Relaxed structures from a DFT study of Si(OEt)4 adsorbed on bare cubic TaN(100), distorted

They can include metastable forms and reference structures, such as a clean host or a free molecule. Learned potentials proposed many of the starting structures, and made any amorphous part.

A slab (C8H20N48O4SiTa48), relaxed in r2SCAN+rVV10 with the first 32 atoms held:
129
Lattice="12.4087 0 0 0 12.4087 0 0 0 29" pbc="T T F"
N 0 0 5
N 3.102 0 5
N 6.204 0 5
N 9.306 0 5
Ta 1.551 1.551 5
Ta 4.653 1.551 5
Ta 7.755 1.551 5
Ta 10.858 1.551 5
N 0 3.102 5
N 3.102 3.102 5
N 6.204 3.102 5
N 9.306 3.102 5
Ta 1.551 4.653 5
Ta 4.653 4.653 5
Ta 7.755 4.653 5
Ta 10.858 4.653 5
N 0 6.204 5
N 3.102 6.204 5
N 6.204 6.204 5
N 9.306 6.204 5
Ta 1.551 7.755 5
Ta 4.653 7.755 5
Ta 7.755 7.755 5
Ta 10.858 7.755 5
N 0 9.306 5
N 3.102 9.306 5
N 6.204 9.306 5
N 9.306 9.306 5
Ta 1.551 10.858 5
Ta 4.653 10.858 5
Ta 7.755 10.858 5
Ta 10.858 10.858 5
Ta 9.161 0.017 7.105
N 4.615 1.38 7.106
N 10.866 1.357 7.142
N 1.589 1.72 7.106
Ta 9.467 3.074 7.099
N 1.616 4.444 7.101
N 7.812 4.555 7.12
N 4.606 4.84 7.08
N 10.826 4.827 7.144
Ta 9.217 6.324 7.14
N 4.618 7.569 7.072
N 10.959 7.591 7.125
N 1.592 7.932 7.101
N 7.64 7.891 7.108
Ta 9.377 9.175 7.143
N 1.607 10.668 7.096
N 7.783 10.683 7.135
N 10.798 10.954 7.14
N 4.594 11.063 7.096
Ta 6.294 0.013 7.224
N 7.764 1.743 7.158
Ta 3.329 3.107 7.176
Ta 6.062 3.131 7.195
Ta 12.326 3.098 7.224
Ta 0.175 6.182 7.186
Ta 2.895 6.198 7.168
Ta 3.321 9.307 7.167
Ta 6.025 9.312 7.198
Ta 0.145 12.384 7.193
Ta 2.885 12.401 7.166
Ta 6.258 6.211 7.291
Ta 12.342 9.306 7.25
Ta 4.788 1.46 9.227
Ta 1.42 1.627 9.226
Ta 10.975 1.671 9.237
Ta 10.988 4.544 9.238
Ta 1.418 4.562 9.223
Ta 7.686 4.729 9.213
Ta 1.41 7.83 9.229
Ta 10.96 7.854 9.231
Ta 10.967 10.732 9.238
Ta 1.413 10.774 9.224
Ta 4.777 10.976 9.216
Ta 7.624 10.991 9.235
N 9.299 0.005 9.346
Ta 7.628 1.429 9.251
N 3.121 3.09 9.347
N 9.315 3.108 9.336
Ta 4.754 4.728 9.319
N 3.052 6.195 9.345
Ta 4.741 7.707 9.275
Ta 7.65 7.659 9.348
N 3.123 9.312 9.34
N 3.063 0.009 9.372
N 9.337 6.185 9.369
N 9.284 9.323 9.364
N 6.266 3.091 9.529
N 12.383 6.198 9.547
N 6.237 9.345 9.481
N 12.359 12.398 9.536
N 0.017 3.095 9.931
N 0.011 9.297 9.921
N 6.193 0.002 9.963
N 6.28 6.103 10.048
O 4.821 4.97 11.503
O 7.419 7.504 11.543
O 4.782 7.647 11.502
Si 5.941 6.43 11.726
H 3.906 2.411 11.793
H 2.776 7.766 11.95
H 9.906 8.54 11.911
H 3.676 10.085 11.857
H 2.858 4.645 12.032
H 7.609 9.483 12.08
C 3.864 4.466 12.437
C 3.734 8.014 12.425
C 7.832 8.491 12.495
C 4.071 2.992 12.705
C 9.305 8.357 12.806
C 3.823 9.482 12.757
H 5.083 2.794 13.064
H 6.928 4.309 13.25
H 9.538 7.359 13.18
H 4.795 9.724 13.19
O 6.102 6.213 13.349
H 3.846 7.399 13.32
H 3.96 5.038 13.363
H 7.231 8.358 13.398
H 3.357 2.641 13.454
H 3.043 9.749 13.472
H 9.603 9.092 13.558
C 6.96 5.205 13.885
H 7.992 5.574 13.877
H 5.507 4.469 15.293
C 6.522 4.872 15.291
H 7.189 4.128 15.729
H 6.54 5.766 15.916

A slab (C8H20N48O4SiTa48), relaxed in r2SCAN+rVV10 with the first 32 atoms held:
129
Lattice="12.4087 0 0 0 12.4087 0 0 0 29" pbc="T T F"
N 0 0 5
N 3.102 0 5
N 6.204 0 5
N 9.306 0 5
Ta 1.551 1.551 5
Ta 4.653 1.551 5
Ta 7.755 1.551 5
Ta 10.858 1.551 5
N 0 3.102 5
N 3.102 3.102 5
N 6.204 3.102 5
N 9.306 3.102 5
Ta 1.551 4.653 5
Ta 4.653 4.653 5
Ta 7.755 4.653 5
Ta 10.858 4.653 5
N 0 6.204 5
N 3.102 6.204 5
N 6.204 6.204 5
N 9.306 6.204 5
Ta 1.551 7.755 5
Ta 4.653 7.755 5
Ta 7.755 7.755 5
Ta 10.858 7.755 5
N 0 9.306 5
N 3.102 9.306 5
N 6.204 9.306 5
N 9.306 9.306 5
Ta 1.551 10.858 5
Ta 4.653 10.858 5
Ta 7.755 10.858 5
Ta 10.858 10.858 5
Ta 0.149 0.006 7.109
N 4.704 1.357 7.095
N 10.855 1.397 7.112
N 1.55 1.725 7.139
N 7.716 1.738 7.083
Ta 12.262 3.108 7.126
N 1.555 4.477 7.141
N 7.703 4.474 7.086
N 4.706 4.839 7.11
N 10.855 4.809 7.125
Ta 0.14 6.19 7.115
Ta 6.41 6.228 7.143
N 4.691 7.573 7.099
N 10.868 7.57 7.146
N 1.552 7.916 7.148
N 7.718 7.949 7.101
Ta 12.272 9.287 7.113
N 1.535 10.684 7.147
N 7.716 10.669 7.098
N 4.705 11.041 7.104
N 10.879 11.023 7.135
Ta 6.427 0 7.178
Ta 9.152 0.013 7.196
Ta 3.257 3.102 7.195
Ta 5.998 3.096 7.161
Ta 3.018 6.199 7.235
Ta 9.168 6.194 7.197
Ta 3.254 9.309 7.201
Ta 5.998 9.304 7.164
Ta 9.401 9.296 7.229
Ta 3.017 12.404 7.227
Ta 9.387 3.098 7.271
Ta 1.693 1.441 9.239
Ta 4.537 1.477 9.215
Ta 7.83 4.615 9.209
Ta 4.535 4.734 9.229
Ta 1.685 4.766 9.239
Ta 1.678 7.641 9.244
Ta 4.54 7.687 9.219
Ta 7.866 7.829 9.221
Ta 10.722 7.857 9.243
Ta 10.727 10.708 9.23
Ta 7.87 10.751 9.216
Ta 4.534 10.932 9.225
Ta 1.681 10.975 9.242
N 0.01 0.011 9.327
Ta 7.874 1.627 9.328
Ta 10.765 1.632 9.288
N 0.026 3.107 9.318
Ta 10.76 4.544 9.336
N 0.011 6.198 9.343
N 6.172 3.11 9.363
N 6.245 6.197 9.357
N 6.163 9.303 9.387
N 12.401 9.297 9.353
N 6.237 12.396 9.358
N 9.32 6.213 9.544
N 9.347 12.361 9.483
N 3.079 3.107 9.554
N 3.066 9.308 9.552
N 3.131 0 9.922
N 3.13 6.21 9.919
N 9.283 9.296 9.931
N 9.212 3.198 10.062
O 8.1 1.726 11.511
O 10.761 1.68 11.522
O 10.7 4.274 11.536
Si 9.548 2.855 11.734
H 11.516 12.209 11.739
H 5.415 1.37 11.821
H 0.311 4.223 11.928
H 11.995 6.618 11.898
H 7.398 12.312 12.148
C 10.983 0.523 12.362
C 11.791 4.542 12.423
C 7.421 0.945 12.496
H 10.015 0.094 12.632
C 6.019 1.458 12.731
C 11.856 6.007 12.793
H 6.033 2.509 13.025
H 0.349 1.329 13.262
O 9.263 3.091 13.333
H 11.667 3.919 13.313
H 8.99 5.146 13.27
H 10.944 6.33 13.296
H 7.996 0.987 13.424
H 5.522 0.876 13.51
H 0.294 6.187 13.459
C 11.805 0.895 13.572
H 7.646 4.212 13.939
C 8.739 4.289 13.905
H 12.012 -0.001 14.16
H 11.276 1.611 14.202
C 9.297 4.469 15.297
H 10.382 4.582 15.268
H 8.872 5.36 15.763
H 9.057 3.606 15.919

A slab (C8H20N48O4SiTa48), relaxed in r2SCAN+rVV10 with the first 32 atoms held:
129
Lattice="12.4087 0 0 0 12.4087 0 0 0 29" pbc="T T F"
N 0 0 5
N 3.102 0 5
N 6.204 0 5
N 9.306 0 5
Ta 1.551 1.551 5
Ta 4.653 1.551 5
Ta 7.755 1.551 5
Ta 10.858 1.551 5
N 0 3.102 5
N 3.102 3.102 5
N 6.204 3.102 5
N 9.306 3.102 5
Ta 1.551 4.653 5
Ta 4.653 4.653 5
Ta 7.755 4.653 5
Ta 10.858 4.653 5
N 0 6.204 5
N 3.102 6.204 5
N 6.204 6.204 5
N 9.306 6.204 5
Ta 1.551 7.755 5
Ta 4.653 7.755 5
Ta 7.755 7.755 5
Ta 10.858 7.755 5
N 0 9.306 5
N 3.102 9.306 5
N 6.204 9.306 5
N 9.306 9.306 5
Ta 1.551 10.858 5
Ta 4.653 10.858 5
Ta 7.755 10.858 5
Ta 10.858 10.858 5
N 4.599 1.355 7.097
N 10.836 1.384 7.116
N 1.594 1.736 7.077
N 7.774 1.711 7.146
Ta 9.45 3.121 7.126
N 1.593 4.462 7.083
N 7.751 4.471 7.147
N 4.605 4.833 7.102
N 10.87 4.812 7.124
Ta 9.172 6.177 7.113
N 4.605 7.561 7.094
N 10.838 7.591 7.129
N 1.595 7.941 7.097
N 7.768 7.911 7.146
Ta 9.436 9.322 7.114
N 1.596 10.673 7.104
N 7.741 10.676 7.144
N 4.603 11.036 7.104
Ta 9.153 12.38 7.105
Ta 0.151 0.008 7.198
Ta 3.308 3.096 7.166
Ta 6.054 3.093 7.192
Ta 0.157 6.191 7.195
Ta 2.882 6.202 7.167
Ta 6.289 6.197 7.232
Ta 3.311 9.299 7.163
Ta 6.046 9.298 7.197
Ta 12.318 9.316 7.227
N 10.851 11.034 7.154
Ta 2.876 12.406 7.179
Ta 6.286 12.405 7.23
Ta 12.339 3.11 7.26
Ta 7.623 1.437 9.243
Ta 4.781 1.475 9.216
Ta 10.934 1.614 9.196
Ta 4.786 4.731 9.22
Ta 7.626 4.764 9.244
Ta 7.627 7.637 9.243
Ta 4.772 7.685 9.216
Ta 1.425 7.868 9.214
Ta 10.981 7.885 9.224
Ta 10.984 10.737 9.249
Ta 1.425 10.765 9.228
Ta 4.775 10.928 9.225
Ta 7.633 10.973 9.241
N 9.302 0.004 9.344
Ta 1.451 1.625 9.318
N 3.151 3.099 9.342
Ta 10.964 4.548 9.338
Ta 1.445 4.583 9.283
N 3.067 6.196 9.34
N 9.299 6.203 9.343
N 9.294 3.089 9.351
N 3.14 9.306 9.383
N 9.309 9.308 9.356
N 3.078 12.399 9.353
N 12.373 6.236 9.466
N 6.24 9.302 9.55
N 12.357 12.387 9.546
N 6.236 3.099 9.553
N 6.176 6.206 9.921
N 6.178 12.403 9.924
N 12.324 2.998 10.046
N 0.012 9.308 9.953
O 1.383 1.853 11.504
O 11.172 4.398 11.53
O 1.395 4.504 11.554
H 10.391 7.123 11.645
Si 0.222 3.29 11.735
H 3.904 0.847 11.811
H 3.417 4.273 11.875
H 2.825 6.72 11.926
H 1.612 12.305 12.066
H 10.039 2.008 12.181
H 11.244 0.697 12.309
C 2.542 4.651 12.419
H 9.435 5.022 12.42
H 11.944 6.784 12.44
C 1.846 0.895 12.457
C 10.515 5.162 12.545
C 10.866 6.635 12.505
C 3.329 1.017 12.725
C 2.71 6.095 12.815
C 10.58 1.357 12.877
H 3.586 2 13.122
O 12.376 2.986 13.328
H 2.386 4.015 13.294
H 3.642 0.26 13.448
H 9.838 0.728 13.375
H 1.283 1.034 13.382
H 3.608 6.208 13.427
H 1.851 6.446 13.388
H 10.49 7.135 13.401
H 10.806 4.745 13.511
C 11.354 2.17 13.897
H 10.67 2.818 14.457
H 11.837 1.506 14.621

A slab (C8H20N48O4SiTa48), relaxed in r2SCAN+rVV10 with the first 32 atoms held:
129
Lattice="12.4087 0 0 0 12.4087 0 0 0 29" pbc="T T F"
N 0 0 5
N 3.102 0 5
N 6.204 0 5
N 9.306 0 5
Ta 1.551 1.551 5
Ta 4.653 1.551 5
Ta 7.755 1.551 5
Ta 10.858 1.551 5
N 0 3.102 5
N 3.102 3.102 5
N 6.204 3.102 5
N 9.306 3.102 5
Ta 1.551 4.653 5
Ta 4.653 4.653 5
Ta 7.755 4.653 5
Ta 10.858 4.653 5
N 0 6.204 5
N 3.102 6.204 5
N 6.204 6.204 5
N 9.306 6.204 5
Ta 1.551 7.755 5
Ta 4.653 7.755 5
Ta 7.755 7.755 5
Ta 10.858 7.755 5
N 0 9.306 5
N 3.102 9.306 5
N 6.204 9.306 5
N 9.306 9.306 5
Ta 1.551 10.858 5
Ta 4.653 10.858 5
Ta 7.755 10.858 5
Ta 10.858 10.858 5
Ta 6.195 0 7.146
N 4.484 1.372 7.083
N 10.701 1.369 7.094
N 1.587 1.775 7.114
N 7.814 1.778 7.128
N 1.519 4.444 7.128
N 7.711 4.429 7.135
N 4.804 4.82 7.084
N 11.017 4.836 7.085
Ta 0.285 6.198 7.138
Ta 6.465 6.203 7.137
N 4.816 7.588 7.08
N 11.021 7.574 7.097
N 7.709 7.978 7.135
N 1.597 10.628 7.136
N 7.827 10.63 7.129
N 4.477 11.038 7.09
N 10.697 11.037 7.092
Ta 2.824 12.407 7.141
Ta 9.031 0.002 7.155
Ta 6.045 3.031 7.182
Ta 12.242 3.044 7.17
Ta 3.258 3.177 7.182
Ta 9.472 3.159 7.171
Ta 3.113 6.184 7.201
Ta 9.303 6.207 7.161
N 1.512 7.971 7.154
Ta 3.269 9.238 7.187
Ta 9.477 9.247 7.174
Ta 6.059 9.391 7.17
Ta 12.248 9.367 7.171
Ta 0.002 12.405 7.155
Ta 1.408 1.442 9.201
Ta 7.623 1.444 9.215
Ta 4.768 1.46 9.2
Ta 10.957 1.455 9.204
Ta 10.755 4.748 9.197
Ta 7.927 4.766 9.22
Ta 1.685 7.667 9.234
Ta 4.553 7.68 9.238
Ta 7.922 7.651 9.22
Ta 10.759 7.67 9.206
Ta 10.96 10.945 9.204
Ta 1.404 10.962 9.22
Ta 4.765 10.972 9.202
Ta 7.619 10.964 9.214
Ta 4.568 4.747 9.302
Ta 1.694 4.76 9.315
N 3.053 -0.001 9.402
N 3.082 3.018 9.357
N 9.295 3.044 9.409
N 0.011 3.164 9.366
N 6.222 3.166 9.367
N 0.033 6.221 9.384
N 6.273 6.209 9.384
N 0.021 9.239 9.403
N 6.213 9.249 9.372
N 3.072 9.395 9.385
N 9.292 9.367 9.411
N 9.269 12.407 9.42
N 6.18 0.001 9.944
N 12.37 0.002 9.928
N 9.355 6.209 9.946
N 3.115 6.277 10.2
H 4.163 8.548 11.213
O 4.519 4.7 11.475
O 1.684 4.843 11.472
H 5.503 7.355 11.566
H 4.59 2.012 11.729
H 12.108 4.461 11.712
H 0.978 2.28 11.892
H 6.326 3.846 11.864
Si 3.175 5.672 11.976
C 4.676 7.946 12
C 0.612 4.363 12.311
C 5.357 3.931 12.363
H 5.961 9.606 12.459
O 3.747 7.113 12.63
C 4.778 2.57 12.655
C 0.806 2.935 12.752
C 5.251 8.955 12.973
H 5.48 1.982 13.249
H 3.832 2.655 13.186
H 0.534 5.031 13.168
H 12.313 2.579 13.256
H 5.487 4.504 13.283
H 1.649 2.853 13.434
H 4.453 9.565 13.397
O 2.912 5.028 13.505
H 5.769 8.443 13.786
H 4.36 5.998 14.634
C 3.421 5.448 14.755
H 2.222 7.223 14.918
H 3.633 4.541 15.335
C 2.417 6.314 15.488
H 1.476 5.776 15.625
H 2.796 6.596 16.473

The free adsorbate (C8H20O4Si), relaxed in r2SCAN+rVV10:
33
C8H20O4Si
Si -0.015 -0.111 -0.56
C -1.289 -3.664 -1.695
C -1.439 -2.299 -1.066
O -0.209 -1.589 -1.202
H -0.494 -4.226 -1.203
H -1.037 -3.568 -2.751
H -2.22 -4.227 -1.608
H -1.699 -2.393 -0.004
H -2.241 -1.734 -1.555
C 3.357 1.741 -1.428
C 1.991 1.627 -0.794
O 1.458 0.334 -1.072
H 3.786 2.725 -1.229
H 4.028 0.981 -1.027
H 3.286 1.603 -2.507
H 2.057 1.774 0.292
H 1.315 2.394 -1.191
C -1.56 2.895 0.308
C -2.119 1.6 -0.239
O -1.159 0.928 -1.052
H -1.23 3.543 -0.506
H -2.321 3.425 0.884
H -0.711 2.695 0.964
H -2.438 0.949 0.58
H -2.985 1.793 -0.877
C 0.321 -0.846 3.316
C 0.698 -1.002 1.862
O -0.126 -0.143 1.072
H -0.725 -1.112 3.47
H 0.94 -1.493 3.94
H 0.464 0.186 3.638
H 1.752 -0.744 1.705
H 0.564 -2.041 1.536

A slab (C8H20N48O4SiTa48), relaxed in rev-vdW-DF2 with the first 32 atoms held:
129
Lattice="12.4534 0 0 0 12.4534 0 0 0 29.1044" pbc="T T F"
N 0 0 5.018
N 3.113 0 5.018
N 6.226 0 5.018
N 9.339 0 5.018
Ta 1.557 1.557 5.018
Ta 4.67 1.557 5.018
Ta 7.783 1.557 5.018
Ta 10.897 1.557 5.018
N 0 3.113 5.018
N 3.113 3.113 5.018
N 6.226 3.113 5.018
N 9.339 3.113 5.018
Ta 1.557 4.67 5.018
Ta 4.67 4.67 5.018
Ta 7.783 4.67 5.018
Ta 10.897 4.67 5.018
N 0 6.226 5.018
N 3.113 6.226 5.018
N 6.226 6.226 5.018
N 9.339 6.226 5.018
Ta 1.557 7.783 5.018
Ta 4.67 7.783 5.018
Ta 7.783 7.783 5.018
Ta 10.897 7.783 5.018
N 0 9.339 5.018
N 3.113 9.339 5.018
N 6.226 9.339 5.018
N 9.339 9.339 5.018
Ta 1.557 10.897 5.018
Ta 4.67 10.897 5.018
Ta 7.783 10.897 5.018
Ta 10.897 10.897 5.018
N 4.653 1.391 7.14
N 10.883 1.387 7.142
N 4.638 4.832 7.113
N 10.869 4.841 7.149
N 4.644 7.615 7.101
N 10.868 7.611 7.14
N 7.788 7.951 7.139
N 4.653 11.066 7.135
N 10.878 11.061 7.148
Ta 2.957 -0.001 7.182
Ta 6.332 0.003 7.249
Ta 9.189 0.001 7.173
N 1.578 1.732 7.168
N 7.801 1.736 7.169
Ta 3.291 3.111 7.194
Ta 6.097 3.129 7.236
Ta 9.512 3.106 7.165
Ta 12.339 3.116 7.232
N 1.581 4.493 7.163
N 7.804 4.495 7.158
Ta 0.099 6.225 7.246
Ta 2.959 6.226 7.187
Ta 9.164 6.236 7.185
N 1.578 7.962 7.162
Ta 3.291 9.341 7.186
Ta 6.098 9.322 7.234
Ta 9.498 9.336 7.18
Ta 12.334 9.339 7.232
N 1.577 10.717 7.162
N 7.797 10.72 7.159
Ta 0.107 12.452 7.246
Ta 6.298 6.227 7.26
Ta 1.453 1.48 9.284
Ta 4.766 1.506 9.258
Ta 7.688 1.467 9.283
Ta 10.979 1.532 9.258
Ta 1.441 4.746 9.279
Ta 7.72 4.704 9.266
Ta 10.976 4.693 9.261
Ta 1.433 7.705 9.277
Ta 4.727 7.751 9.311
Ta 10.975 7.755 9.251
Ta 10.98 10.928 9.262
Ta 1.451 10.981 9.28
Ta 4.758 10.967 9.251
Ta 7.69 11.002 9.275
N 3.116 3.11 9.367
N 9.354 3.114 9.378
Ta 4.746 4.718 9.353
N 3.071 6.226 9.446
Ta 7.687 7.697 9.368
N 3.131 9.341 9.359
N 9.35 9.344 9.378
N 3.095 0.005 9.483
N 9.336 0.004 9.477
N 9.344 6.211 9.456
N 6.257 9.373 9.519
N 0.021 3.111 9.62
N 6.27 3.092 9.579
N 0.02 9.343 9.612
N 12.42 0.001 9.817
N 12.411 6.225 9.814
N 6.208 0.002 9.857
N 6.294 6.131 10.052
O 4.854 4.965 11.541
O 4.8 7.665 11.538
O 7.463 7.529 11.567
Si 5.975 6.439 11.754
H 3.967 2.375 11.873
H 9.964 8.58 11.935
H 2.809 7.928 12.026
H 3.906 10.185 12.002
H 2.894 4.614 12.111
H 7.651 9.521 12.102
C 3.917 4.449 12.504
C 3.795 8.082 12.499
C 7.879 8.523 12.522
C 4.15 2.976 12.78
C 9.358 8.399 12.838
C 4 9.531 12.884
H 5.18 2.791 13.118
H 9.601 7.399 13.226
H 4.991 9.686 13.335
H 4.026 5.035 13.43
O 6.139 6.242 13.394
H 3.871 7.422 13.375
H 7.272 8.391 13.432
H 3.454 2.623 13.556
H 6.926 4.318 13.564
H 9.648 9.149 13.59
H 3.23 9.834 13.611
H 8.109 5.641 13.704
C 7.082 5.333 13.975
C 6.904 5.334 15.48
H 5.89 5.004 15.75
H 7.627 4.652 15.95
H 7.059 6.343 15.887

A slab (C8H20N48O4SiTa48), relaxed in vdW-DF2 with the first 32 atoms held:
129
Lattice="12.7711 0 0 0 12.7711 0 0 0 29.8468" pbc="T T F"
N 0 0 5.146
N 3.193 0 5.146
N 6.385 0 5.146
N 9.578 0 5.146
Ta 1.596 1.596 5.146
Ta 4.789 1.596 5.146
Ta 7.981 1.596 5.146
Ta 11.175 1.596 5.146
N 0 3.193 5.146
N 3.193 3.193 5.146
N 6.385 3.193 5.146
N 9.578 3.193 5.146
Ta 1.596 4.789 5.146
Ta 4.789 4.789 5.146
Ta 7.981 4.789 5.146
Ta 11.175 4.789 5.146
N 0 6.385 5.146
N 3.193 6.385 5.146
N 6.385 6.385 5.146
N 9.578 6.385 5.146
Ta 1.596 7.981 5.146
Ta 4.789 7.981 5.146
Ta 7.981 7.981 5.146
Ta 11.175 7.981 5.146
N 0 9.578 5.146
N 3.193 9.578 5.146
N 6.385 9.578 5.146
N 9.578 9.578 5.146
Ta 1.596 11.175 5.146
Ta 4.789 11.175 5.146
Ta 7.981 11.175 5.146
Ta 11.175 11.175 5.146
Ta 9.508 0.118 7.328
N 4.739 1.435 7.33
N 1.646 1.757 7.336
Ta 9.671 3.06 7.321
N 1.663 4.579 7.321
N 8.035 4.713 7.336
N 4.742 4.996 7.297
Ta 9.522 6.544 7.347
N 4.748 7.799 7.291
N 1.647 8.143 7.326
N 7.851 8.095 7.332
Ta 9.623 9.411 7.347
N 1.668 10.968 7.317
N 8.03 11.07 7.349
N 4.731 11.379 7.319
N 11.272 1.425 7.37
N 7.909 1.764 7.398
Ta 3.439 3.21 7.395
Ta 6.205 3.229 7.412
N 11.123 4.895 7.356
Ta 0.19 6.348 7.398
Ta 2.963 6.367 7.382
N 11.294 7.837 7.36
Ta 3.437 9.584 7.382
Ta 6.194 9.595 7.416
N 11.119 11.252 7.359
Ta 0.186 12.733 7.407
Ta 2.954 12.755 7.38
Ta 6.442 0.022 7.505
Ta 12.724 3.183 7.508
Ta 12.734 9.575 7.515
Ta 6.414 6.401 7.554
Ta 4.946 1.484 9.547
Ta 11.308 4.646 9.541
Ta 1.425 4.667 9.547
Ta 7.894 4.879 9.501
Ta 11.308 11.025 9.544
Ta 1.441 11.056 9.548
Ta 4.948 11.328 9.536
Ta 7.846 11.344 9.537
N 3.183 0.007 9.597
N 9.563 0.01 9.605
Ta 7.838 1.456 9.58
Ta 1.441 1.7 9.556
Ta 11.302 1.736 9.56
N 3.19 3.19 9.593
N 9.589 3.206 9.594
Ta 4.896 4.893 9.641
N 3.163 6.376 9.58
N 9.578 6.368 9.605
Ta 4.89 7.929 9.576
Ta 1.429 8.081 9.551
Ta 11.309 8.115 9.553
N 3.201 9.565 9.586
N 9.588 9.586 9.609
Ta 7.857 7.861 9.673
N 6.439 9.629 9.742
N 6.447 3.184 9.792
N 12.734 6.372 9.792
N 12.73 12.755 9.791
N 6.377 0.006 10.318
N 0.006 3.183 10.294
N 0.011 9.572 10.291
N 6.474 6.266 10.423
O 4.947 5.114 11.876
O 7.645 7.739 11.903
O 4.947 7.843 11.874
Si 6.127 6.609 12.112
H 4.067 2.522 12.292
H 2.962 4.771 12.405
H 2.962 8.202 12.364
H 8.047 9.714 12.42
H 4.178 10.408 12.414
H 10.232 8.456 12.487
C 3.959 4.623 12.837
C 3.935 8.299 12.852
C 8.111 8.723 12.882
C 4.183 3.15 13.179
C 9.54 8.423 13.333
C 4.209 9.736 13.275
H 5.183 2.987 13.589
H 4.035 5.238 13.736
H 3.972 7.62 13.705
H 7.425 8.696 13.732
H 7.007 4.41 13.827
O 6.315 6.388 13.751
H 9.607 7.435 13.793
H 5.186 9.827 13.754
H 3.445 2.825 13.918
H 3.441 10.059 13.984
H 9.866 9.171 14.062
H 8.206 5.648 14.232
C 7.157 5.359 14.352
C 6.793 5.227 15.828
H 5.752 4.919 15.943
H 7.431 4.478 16.304
H 6.933 6.18 16.342
